Relaxed structures from a DFT study of interstitial H near the interface of monoclinic HfO2(001) on amorphous SiO2

They can include metastable forms and reference structures, such as a clean host or a free molecule. Learned potentials proposed many of the starting structures, and made any amorphous part.

A periodic cell (HHf50O178Si39, charge -1), relaxed in r2SCAN:
268
Lattice="11.4649 0 0 0.1224 11.5557 0 0 0 26.6217" pbc="T T T"
O 10.456 1.861 0.094
O 2.887 8.667 0.095
O 7.94 8.82 0.088
O 3.43 11.351 0.072
O 1.213 6.748 0.239
O 0.476 4.031 0.279
O 6.206 4.176 0.317
O 9.644 5.301 0.449
O 0.588 9.318 0.512
O 2.824 2.316 0.559
O 7.464 0.242 0.654
Hf 5.69 11.416 0.702
O 5.408 7.024 0.805
Hf 3.483 6.777 1
Hf 10.002 8.993 0.966
Hf 0.785 2.352 1.22
Hf 7.824 4.487 1.241
Hf 9.162 0.784 1.398
Hf 4.766 3.211 1.405
Hf 0.158 5.508 1.548
Hf 2.405 10.135 1.538
Hf 6.82 7.976 1.659
O 1.172 0.294 1.763
O 8.313 2.674 1.828
O 3.636 4.887 1.776
O 5.873 9.727 1.89
O 10.617 7.337 1.979
O 5.497 1.448 2.377
O 10.144 10.68 2.409
O 7.761 6.167 2.452
O 3.306 8.374 2.578
O 10.809 1.765 2.743
O 0.97 3.757 2.704
O 8.617 8.67 2.72
O 6.324 4.026 2.838
O 1.738 6.279 2.805
O 3.884 10.985 2.764
O 10.309 5.082 3.201
O 8.166 0.556 3.303
O 3.617 2.878 3.287
O 1.269 9.741 3.286
O 5.923 7.591 3.513
Hf 0.235 0.015 3.62
Hf 7.169 2.29 3.685
Hf 2.639 4.622 3.725
Hf 9.52 6.958 3.675
Hf 4.854 9.353 3.736
Hf 3.995 1.058 4.032
Hf 1.794 7.934 4.114
Hf 8.692 10.297 4.087
Hf 10.886 3.35 4.175
Hf 6.342 5.693 4.168
O 1.955 0.811 4.407
O 8.869 3.038 4.524
O 4.351 5.416 4.492
O 6.67 10.043 4.458
O 11.247 7.551 4.553
O 10.568 10.552 5.049
O 5.886 1.312 5.05
O 8.238 5.926 5.118
O 1.34 3.638 5.182
O 3.669 8.245 5.164
O 11.166 1.473 5.348
O 4.383 10.722 5.347
O 6.611 3.784 5.402
O 2.079 6.079 5.424
O 8.967 8.384 5.373
O 3.617 2.023 5.939
O 1.382 8.962 5.926
O 8.298 11.293 5.941
O 10.512 4.401 5.972
O 5.98 6.589 6.073
Hf 1.61 1.739 6.29
Hf 8.494 4.059 6.343
Hf 10.869 8.62 6.325
Hf 6.298 10.964 6.288
Hf 3.951 6.36 6.375
Hf 9.923 0.413 6.7
Hf 5.338 2.748 6.718
Hf 3.123 9.649 6.735
Hf 0.796 5.06 6.798
Hf 7.724 7.348 6.778
O 2.145 11.435 7.043
O 8.989 2.238 7.141
O 4.371 4.528 7.146
O 6.727 9.121 7.103
O 11.327 6.858 7.239
O 10.896 10.274 7.647
O 6.231 1.049 7.669
O 1.671 3.348 7.751
O 8.591 5.658 7.78
O 4.02 7.958 7.775
O 4.795 10.524 7.935
O 0.115 1.291 7.959
O 7.034 3.631 8.006
O 9.363 8.197 8.036
O 2.459 5.921 8.054
O 8.846 0.085 8.528
O 2.022 9.296 8.514
O 4.306 2.436 8.565
O 11.164 4.707 8.639
O 6.684 7.038 8.699
Hf 7.929 1.873 8.902
Hf 5.682 8.807 8.937
Hf 1.101 11.109 8.872
Hf 3.333 4.205 8.979
Hf 10.244 6.518 9.063
Hf 4.722 0.595 9.284
Hf 9.394 9.834 9.349
Hf 0.178 2.891 9.378
Hf 7.115 5.208 9.433
Hf 2.507 7.556 9.45
O 2.721 0.251 9.673
O 7.405 9.543 9.727
O 9.651 2.436 9.886
O 5.108 4.897 9.868
O 0.54 7.109 9.924
O 11.27 10.123 10.209
O 6.605 0.836 10.261
O 2.037 3.17 10.325
O 8.973 5.386 10.418
O 4.438 7.731 10.403
O 7.343 3.293 10.544
O 5.147 10.229 10.518
O 0.473 0.988 10.551
O 2.837 5.597 10.646
O 9.697 7.921 10.732
O 4.331 1.606 11.088
O 2.12 8.85 11.112
O 8.976 10.958 11.142
O 11.264 3.869 11.274
Hf 2.326 1.203 11.53
O 6.722 6.116 11.536
Hf 9.224 3.63 11.595
Hf 4.718 5.922 11.63
Hf 7.069 10.46 11.601
Hf 0.124 8.262 11.704
Hf 6.143 2.195 11.795
Hf 10.757 11.539 11.828
Hf 3.862 9.466 11.901
Hf 1.568 4.585 12.035
Hf 8.422 7.028 12.367
O 7.539 8.759 12.373
O 3.035 11.142 12.373
O 5.011 3.845 12.498
O 1.468 6.888 12.573
O 11.012 9.843 12.717
O 9.645 1.653 12.813
O 7.214 0.667 12.889
O 2.541 2.88 12.857
O 4.012 7.726 13.021
O 7.613 3.075 13.06
O 9.367 4.936 13.105
O 5.467 10.495 13.098
O 0.695 0.662 13.153
O 10.49 7.08 13.174
O 3.296 5.4 13.279
Si 4 3.085 13.547
O 4.778 1.583 13.626
Si 2.719 6.89 13.593
Si 8.252 1.706 13.655
O 0.496 4.79 13.669
Si 10.606 5.595 13.936
Si 5.028 0.032 14.249
O 1.596 9.823 14.27
O 8.056 6.93 14.353
Si 0.823 11.287 14.463
O 3.875 3.512 15.057
O 2.292 7.4 15.077
O 3.928 11.012 15.101
O 10.78 11.03 15.062
O 8.192 1.681 15.283
O 6.134 0.234 15.401
O 10.425 5.424 15.54
Si 1.589 8.791 15.533
O 8.929 9.122 15.554
O 1.517 0.413 15.713
Si 8.188 7.671 15.758
O 11.497 8.63 15.922
Si 10.331 9.772 15.995
Si 6.879 1.383 16.239
Si 2.886 11.113 16.314
O 5.979 2.735 16.442
O 6.727 7.868 16.404
Si 4.584 3.581 16.49
O 2.404 9.595 16.697
O 4.75 5.16 16.777
O 8.973 6.892 16.977
Si 10.221 5.875 17.072
O 3.503 2.969 17.513
O 10.23 10.311 17.501
O 3.396 0.315 17.583
O 0.072 6.64 17.621
O 4.518 7.721 17.617
O 7.197 0.781 17.707
Si 6.03 8.323 17.772
Si 4.135 6.164 17.899
O 6.281 9.91 17.867
O 2.548 6.009 18.05
O 10.001 4.669 18.177
Si 3.055 1.691 18.378
O 1.478 1.711 18.702
Si 7.011 11.08 18.715
Si 1.163 6.39 18.775
Si 10.051 10.573 19.07
O 6.562 7.701 19.188
O 4.854 5.69 19.263
O 8.45 10.668 19.364
O 10.719 0.371 19.452
O 3.961 1.744 19.697
Si 10.673 4.383 19.658
O 0.622 5.182 19.706
O 1.349 7.717 19.661
Si 0.359 1.473 19.855
O 10.744 9.373 19.917
O 5.934 11.396 19.876
O 10.984 2.84 19.988
Si 6.035 6.441 20.062
O 7.274 5.446 20.288
Si 0.726 8.925 20.512
O 1.802 10.148 20.458
Si 4.807 0.802 20.694
O 9.713 4.895 20.854
O 1.163 1.02 21.211
O 5.822 1.734 21.517
Si 8.255 5.043 21.509
O 5.368 6.825 21.497
O 3.663 0.008 21.56
Si 2.18 11.256 21.599
O 5.186 4.205 22.014
O 7.721 3.619 22.128
O 0.548 8.492 22.065
Si 6.227 3.019 22.388
H 0.271 4.67 22.513
Si 4.97 5.705 22.608
O 8.228 6.237 22.621
O 1.713 10.62 23.032
O 3.477 5.785 23.161
Si 0.744 9.342 23.434
O 6.075 2.486 23.913
O 5.974 5.875 23.861
Si 0.223 4.497 23.962
Si 7.375 6.646 23.965
O 10.777 9.827 23.968
O 7.101 8.213 24.219
O 11.1 3.024 24.287
O 10.159 0.721 24.354
O 8.295 10.441 24.509
O 3.551 1.463 24.61
O 1.704 4.57 24.559
Si 3.188 5.146 24.647
O 10.678 5.6 24.562
O 1.345 8.403 24.6
Si 9.825 10.8 24.828
Si 4.835 2.442 24.936
O 4.189 3.909 24.988
Si 11.073 1.73 25.203
O 8.165 6.066 25.247
Si 7.28 9.436 25.291
O 1.128 1.211 25.647
O 3.461 6.237 25.74
Si 9.726 6.21 25.702
O 5.949 10.221 25.719
Si 2.749 1.148 25.995
O 10.179 7.719 25.984
Si 1.39 8.22 26.207
O 5.264 1.837 26.392
O 9.975 10.77 26.443

A periodic cell (HHf50O178Si39, charge +1), relaxed in r2SCAN:
268
Lattice="11.4649 0 0 0.1224 11.5557 0 0 0 26.6217" pbc="T T T"
O 10.502 1.828 0.099
O 0.531 4.081 0.051
O 2.872 8.639 0.087
O 7.937 8.843 0.109
O 3.45 11.317 0.082
O 1.154 6.716 0.19
O 6.147 4.167 0.295
O 2.763 2.296 0.493
O 9.646 5.301 0.525
O 0.579 9.314 0.508
O 7.456 0.253 0.61
O 5.467 7.015 0.741
Hf 5.678 11.413 0.703
Hf 3.565 6.781 0.962
Hf 9.983 9.02 0.984
Hf 0.779 2.234 1.233
Hf 7.753 4.496 1.24
Hf 9.116 0.798 1.411
Hf 4.729 3.196 1.39
Hf 0.126 5.578 1.596
Hf 2.413 10.105 1.558
O 3.614 4.901 1.746
Hf 6.823 7.989 1.687
O 1.194 0.316 1.771
O 8.31 2.693 1.804
O 5.86 9.732 1.889
O 10.624 7.356 1.991
O 5.474 1.446 2.356
O 10.127 10.69 2.385
O 0.91 3.772 2.546
O 7.748 6.166 2.462
O 3.295 8.354 2.559
O 10.812 1.745 2.741
O 8.613 8.671 2.723
O 6.293 4.02 2.819
O 1.678 6.274 2.814
O 3.863 10.97 2.771
O 3.541 2.854 3.224
O 10.326 5.118 3.234
O 8.139 0.562 3.282
O 1.25 9.738 3.267
O 5.883 7.579 3.492
Hf 0.214 0.004 3.659
Hf 7.143 2.3 3.696
Hf 2.619 4.621 3.705
Hf 9.493 6.973 3.718
Hf 4.838 9.353 3.754
Hf 3.972 1.058 4.034
Hf 1.774 7.933 4.133
Hf 8.666 10.305 4.103
Hf 10.858 3.353 4.165
Hf 6.319 5.687 4.18
O 1.937 0.786 4.406
O 8.855 3.038 4.506
O 4.322 5.389 4.474
O 6.655 10.028 4.457
O 11.229 7.558 4.559
O 5.866 1.318 5.032
O 10.549 10.554 5.041
O 1.313 3.638 5.101
O 8.225 5.93 5.117
O 3.65 8.25 5.157
O 11.152 1.471 5.339
O 4.374 10.728 5.347
O 6.602 3.783 5.386
O 2.065 6.081 5.414
O 8.951 8.389 5.373
O 3.595 2.047 5.903
O 1.363 8.974 5.917
O 8.28 11.301 5.926
O 10.499 4.381 5.964
O 5.958 6.591 6.054
Hf 1.593 1.736 6.293
Hf 10.853 8.618 6.347
Hf 6.28 10.959 6.303
Hf 8.48 4.055 6.356
Hf 3.928 6.356 6.383
Hf 9.906 0.417 6.715
Hf 5.318 2.749 6.722
Hf 3.108 9.652 6.747
Hf 0.776 5.063 6.793
Hf 7.703 7.346 6.795
O 2.141 11.445 7.042
O 8.971 2.235 7.132
O 4.366 4.532 7.14
O 6.717 9.123 7.102
O 11.319 6.856 7.235
O 10.882 10.274 7.643
O 6.212 1.046 7.657
O 1.654 3.349 7.713
O 8.578 5.649 7.775
O 4.005 7.954 7.767
O 4.782 10.517 7.934
O 0.101 1.287 7.952
O 7.016 3.624 7.997
O 2.446 5.915 8.044
O 9.352 8.19 8.036
O 8.826 0.079 8.522
O 4.278 2.427 8.544
O 2.004 9.294 8.507
O 11.156 4.706 8.627
O 6.667 7.031 8.686
Hf 7.912 1.871 8.908
Hf 5.666 8.804 8.948
Hf 1.089 11.109 8.881
Hf 3.322 4.206 8.981
Hf 10.233 6.513 9.076
Hf 4.705 0.593 9.289
Hf 0.162 2.891 9.377
Hf 7.101 5.203 9.441
Hf 9.38 9.828 9.36
Hf 2.494 7.553 9.459
O 2.709 0.241 9.675
O 7.393 9.529 9.731
O 9.639 2.436 9.871
O 5.094 4.888 9.864
O 0.53 7.1 9.927
O 11.261 10.12 10.208
O 6.593 0.834 10.254
O 2.026 3.17 10.307
O 8.966 5.382 10.412
O 4.43 7.729 10.395
O 0.462 0.986 10.548
O 7.334 3.289 10.539
O 5.138 10.228 10.518
O 2.828 5.598 10.644
O 9.689 7.917 10.734
O 4.319 1.611 11.078
O 2.111 8.843 11.11
O 8.969 10.95 11.141
O 11.255 3.865 11.266
Hf 2.316 1.202 11.533
O 6.715 6.111 11.523
Hf 9.217 3.622 11.595
Hf 4.71 5.916 11.635
Hf 7.061 10.45 11.609
Hf 0.117 8.253 11.715
Hf 6.133 2.189 11.796
Hf 10.753 11.531 11.832
Hf 3.854 9.464 11.905
Hf 1.557 4.585 12.038
Hf 8.417 7.021 12.37
O 7.531 8.751 12.38
O 3.029 11.142 12.372
O 5.007 3.843 12.495
O 1.465 6.885 12.584
O 11.009 9.836 12.725
O 9.642 1.65 12.796
O 7.21 0.66 12.884
O 2.535 2.881 12.851
O 4.013 7.713 13.01
O 7.608 3.067 13.054
O 9.358 4.928 13.101
O 5.461 10.492 13.098
O 0.692 0.661 13.152
O 10.485 7.069 13.177
O 3.29 5.391 13.28
Si 3.994 3.085 13.545
O 4.77 1.578 13.621
Si 8.253 1.699 13.645
Si 2.722 6.884 13.597
O 0.486 4.781 13.67
Si 10.594 5.581 13.939
Si 5.03 0.03 14.25
O 1.606 9.828 14.275
O 8.078 6.918 14.361
Si 0.836 11.295 14.467
O 3.877 3.506 15.058
O 2.312 7.402 15.083
O 3.941 11 15.113
O 10.798 11.032 15.08
O 8.213 1.669 15.272
O 6.14 0.238 15.398
O 10.41 5.389 15.547
Si 1.599 8.791 15.532
O 8.937 9.133 15.543
O 1.534 0.425 15.713
Si 8.216 7.673 15.755
O 11.507 8.612 15.916
Si 10.346 9.759 15.984
Si 6.898 1.385 16.225
Si 2.894 11.115 16.318
O 6.008 2.741 16.427
O 6.756 7.853 16.405
Si 4.616 3.584 16.474
O 2.397 9.6 16.711
O 4.789 5.164 16.757
O 9.033 6.929 16.984
Si 10.243 5.871 17.071
O 3.55 2.981 17.523
O 10.258 10.258 17.514
O 3.398 0.315 17.595
O 0.149 6.583 17.586
O 7.22 0.788 17.699
O 4.563 7.718 17.657
Si 6.078 8.324 17.773
Si 4.219 6.147 17.911
O 6.314 9.912 17.858
O 2.635 5.977 18.116
O 10.005 4.71 18.23
Si 3.081 1.706 18.371
O 1.5 1.75 18.693
Si 7.028 11.091 18.7
Si 1.215 6.327 18.751
Si 10.052 10.597 19.053
O 4.988 5.663 19.247
O 6.653 7.711 19.179
O 10.759 0.368 19.425
O 8.466 10.688 19.372
O 3.96 1.743 19.712
Si 10.693 4.391 19.69
O 0.658 5.172 19.734
O 1.349 7.674 19.663
Si 0.377 1.492 19.827
O 5.947 11.395 19.862
O 10.984 2.838 19.993
Si 6.145 6.447 20.049
O 10.761 9.405 19.959
O 7.395 5.479 20.328
Si 0.771 8.955 20.375
O 1.857 10.119 20.475
Si 4.84 0.812 20.682
O 9.811 4.904 20.953
O 1.178 1.005 21.184
O 5.862 1.732 21.508
O 5.459 6.837 21.477
O 3.697 0.008 21.567
Si 8.329 5.04 21.57
Si 2.226 11.285 21.575
O 5.215 4.205 21.973
O 0.626 8.437 22.066
O 7.753 3.621 22.159
H 0.495 7.486 22.218
Si 6.25 3.022 22.379
Si 5.028 5.709 22.559
O 8.305 6.221 22.706
O 1.713 10.613 22.994
O 3.533 5.85 23.1
Si 0.765 9.419 23.515
O 6 5.821 23.847
O 6.056 2.491 23.903
O 10.747 9.825 23.89
Si 7.382 6.61 24.009
O 10.127 0.7 24.314
O 1.685 4.724 24.343
O 7.088 8.169 24.263
O 11.254 2.977 24.412
O 8.261 10.403 24.478
O 3.53 1.425 24.578
Si 3.208 5.187 24.562
O 1.327 8.402 24.6
O 10.695 5.498 24.743
Si 9.774 10.779 24.797
Si 4.8 2.434 24.901
O 4.117 3.89 24.914
Si 0.326 4.359 25.069
Si 11.098 1.602 25.203
O 8.135 6.027 25.322
Si 7.254 9.416 25.305
O 1.127 1.02 25.628
O 3.444 6.236 25.707
O 5.928 10.207 25.721
Si 9.682 6.219 25.781
Si 2.755 1.084 25.97
O 10.142 7.734 25.977
Si 1.372 8.203 26.229
O 5.208 1.836 26.37
O 9.981 10.752 26.396

A periodic cell (HHf50O178Si39, charge +1), relaxed in r2SCAN:
268
Lattice="11.4649 0 0 0.1224 11.5557 0 0 0 26.6217" pbc="T T T"
O 10.493 1.822 0.101
O 0.519 4.072 0.059
O 2.811 8.647 0.073
O 7.938 8.806 0.101
O 3.452 11.321 0.071
O 1.127 6.702 0.206
O 6.164 4.17 0.306
O 2.772 2.295 0.521
O 9.637 5.311 0.515
O 0.529 9.35 0.49
O 7.45 0.257 0.627
O 5.429 7.018 0.713
Hf 5.683 11.411 0.697
Hf 3.536 6.781 0.964
Hf 9.935 9.014 1.014
Hf 0.774 2.226 1.231
Hf 7.767 4.485 1.252
Hf 9.12 0.786 1.422
Hf 4.734 3.196 1.396
Hf 0.092 5.552 1.614
Hf 2.415 10.126 1.563
O 3.605 4.905 1.721
Hf 6.794 7.97 1.677
O 1.186 0.308 1.772
O 8.314 2.683 1.816
O 5.846 9.721 1.877
O 10.609 7.353 2.001
O 5.464 1.438 2.362
O 10.119 10.669 2.412
O 7.732 6.162 2.46
O 3.285 8.343 2.534
O 0.894 3.763 2.553
O 10.807 1.73 2.743
O 8.581 8.663 2.724
O 6.288 4.009 2.824
O 1.664 6.266 2.806
O 3.855 10.964 2.771
O 3.542 2.862 3.227
O 10.297 5.104 3.232
O 8.134 0.552 3.291
O 1.246 9.731 3.258
O 5.862 7.566 3.479
Hf 7.138 2.289 3.702
Hf 2.605 4.617 3.708
Hf 9.475 6.97 3.727
Hf 0.327 11.552 3.67
Hf 4.832 9.347 3.753
Hf 3.966 1.059 4.038
Hf 1.76 7.925 4.131
Hf 8.655 10.297 4.115
Hf 10.848 3.338 4.176
Hf 6.307 5.676 4.184
O 1.93 0.785 4.402
O 8.847 3.027 4.513
O 4.31 5.385 4.467
O 6.642 10.02 4.456
O 11.217 7.549 4.558
O 5.858 1.313 5.036
O 1.306 3.635 5.101
O 8.213 5.926 5.117
O 3.638 8.248 5.144
O 10.543 10.55 5.051
O 11.145 1.466 5.34
O 4.364 10.725 5.343
O 6.594 3.78 5.388
O 2.054 6.077 5.408
O 8.942 8.384 5.371
O 3.588 2.043 5.903
O 1.353 8.967 5.911
O 8.269 11.292 5.931
O 10.49 4.377 5.963
O 5.946 6.589 6.048
Hf 1.586 1.732 6.298
Hf 6.266 10.955 6.308
Hf 8.47 4.05 6.363
Hf 3.917 6.351 6.383
Hf 10.843 8.613 6.351
Hf 9.896 0.411 6.724
Hf 5.311 2.746 6.727
Hf 3.098 9.648 6.746
Hf 0.767 5.059 6.798
Hf 7.691 7.341 6.8
O 2.131 11.44 7.036
O 8.963 2.231 7.134
O 4.358 4.529 7.137
O 6.706 9.117 7.098
O 11.312 6.852 7.234
O 10.874 10.267 7.646
O 6.203 1.04 7.659
O 1.646 3.344 7.711
O 8.569 5.645 7.774
O 3.997 7.95 7.76
O 4.771 10.513 7.931
O 0.093 1.282 7.95
O 7.007 3.619 7.999
O 2.437 5.911 8.04
O 9.343 8.186 8.031
O 8.821 0.076 8.524
O 4.27 2.426 8.542
O 1.997 9.291 8.502
O 11.149 4.703 8.625
O 6.658 7.028 8.683
Hf 7.905 1.868 8.915
Hf 5.657 8.802 8.949
Hf 1.081 11.106 8.884
Hf 3.315 4.205 8.985
Hf 10.224 6.51 9.079
Hf 4.696 0.591 9.293
Hf 0.154 2.888 9.381
Hf 7.092 5.201 9.449
Hf 9.373 9.822 9.365
Hf 2.487 7.55 9.461
O 2.699 0.244 9.668
O 7.383 9.53 9.724
O 9.63 2.434 9.871
O 5.086 4.885 9.863
O 0.523 7.095 9.923
O 11.256 10.121 10.206
O 6.585 0.833 10.255
O 2.019 3.17 10.305
O 8.961 5.379 10.41
O 4.425 7.728 10.39
O 0.453 0.986 10.545
O 7.327 3.288 10.541
O 5.128 10.227 10.514
O 2.823 5.598 10.641
O 9.682 7.919 10.725
O 4.311 1.612 11.075
O 2.107 8.839 11.107
O 8.963 10.948 11.139
O 11.248 3.861 11.264
Hf 2.306 1.204 11.535
O 6.707 6.106 11.519
Hf 9.21 3.619 11.602
Hf 4.701 5.912 11.64
Hf 7.053 10.453 11.608
Hf 0.11 8.248 11.713
Hf 6.125 2.188 11.801
Hf 10.746 11.531 11.835
Hf 3.85 9.462 11.907
Hf 1.549 4.586 12.042
Hf 8.407 7.021 12.377
O 7.518 8.749 12.369
O 3.024 11.14 12.359
O 5 3.846 12.493
O 1.459 6.878 12.577
O 11 9.831 12.714
O 9.636 1.653 12.794
O 7.207 0.66 12.882
O 2.531 2.882 12.85
O 4.005 7.706 13.006
O 0.697 0.662 13.139
O 7.601 3.066 13.054
O 9.349 4.929 13.102
O 5.456 10.497 13.091
O 10.478 7.067 13.166
O 3.28 5.388 13.281
Si 3.989 3.089 13.548
O 4.769 1.583 13.614
Si 8.247 1.698 13.649
Si 2.711 6.883 13.598
O 0.473 4.778 13.666
Si 10.585 5.584 13.943
Si 5.027 0.034 14.249
O 1.6 9.831 14.265
O 8.07 6.928 14.357
Si 0.837 11.3 14.462
O 10.787 11.046 15.041
O 3.875 3.511 15.059
O 2.292 7.407 15.076
O 3.93 11.006 15.097
O 8.207 1.67 15.273
O 6.137 0.242 15.394
O 10.407 5.407 15.546
Si 1.589 8.8 15.532
O 8.931 9.143 15.527
O 1.53 0.426 15.709
Si 8.212 7.685 15.755
O 11.495 8.641 15.914
Si 10.333 9.788 15.972
Si 6.892 1.387 16.231
Si 2.894 11.119 16.314
O 6.001 2.743 16.423
O 6.749 7.867 16.398
Si 4.61 3.589 16.481
O 2.402 9.604 16.699
O 4.787 5.167 16.764
O 9.024 6.938 16.978
Si 10.245 5.887 17.076
O 3.541 2.982 17.521
O 10.234 10.338 17.476
O 3.414 0.321 17.578
O 0.139 6.61 17.585
O 4.554 7.723 17.641
O 7.212 0.79 17.7
Si 6.066 8.331 17.767
Si 4.194 6.157 17.905
O 6.304 9.918 17.857
O 2.612 5.985 18.085
O 10.006 4.715 18.217
Si 3.084 1.701 18.37
O 1.506 1.722 18.695
Si 7.034 11.087 18.702
Si 1.209 6.37 18.759
Si 10.063 10.594 19.041
O 6.634 7.714 19.174
O 4.95 5.68 19.254
O 10.745 0.376 19.444
O 8.47 10.68 19.36
O 1.379 7.713 19.638
O 3.978 1.742 19.702
Si 10.705 4.399 19.676
O 0.657 5.189 19.717
Si 0.378 1.486 19.833
O 10.767 9.385 19.883
O 5.961 11.394 19.872
O 11.006 2.847 19.98
Si 6.124 6.451 20.042
O 7.365 5.47 20.312
Si 0.747 8.933 20.444
O 1.837 10.141 20.448
Si 4.841 0.804 20.68
O 9.792 4.885 20.927
O 1.181 1.018 21.197
O 5.85 1.725 21.525
Si 8.32 5.038 21.54
O 5.45 6.837 21.483
O 3.698 0.005 21.559
Si 2.221 11.275 21.553
O 5.19 4.198 21.985
O 0.544 8.508 22.026
O 7.737 3.626 22.149
Si 6.242 3.023 22.375
Si 5.025 5.706 22.558
O 8.289 6.221 22.676
O 1.748 10.626 23.012
O 3.53 5.851 23.12
Si 0.748 9.394 23.337
O 5.998 5.818 23.849
O 6.057 2.517 23.913
Si 7.384 6.611 23.979
O 10.892 9.755 24.126
O 7.065 8.167 24.245
O 10.165 0.65 24.324
H 2.26 7.838 24.297
O 11.218 2.974 24.416
O 1.713 4.649 24.37
O 1.44 8.324 24.534
O 8.332 10.342 24.479
O 3.531 1.474 24.59
Si 3.214 5.175 24.579
O 10.729 5.508 24.752
Si 4.816 2.459 24.921
Si 9.825 10.746 24.855
O 4.155 3.93 25.004
Si 0.325 4.341 25.07
Si 11.097 1.598 25.206
O 8.16 6.06 25.294
Si 7.272 9.398 25.289
O 3.363 6.329 25.648
O 1.133 1.057 25.655
O 5.962 10.215 25.708
Si 9.7 6.231 25.768
Si 2.765 1.104 25.977
O 10.196 7.738 25.99
Si 1.297 8.196 26.301
O 5.219 1.838 26.381
O 9.94 10.774 26.464
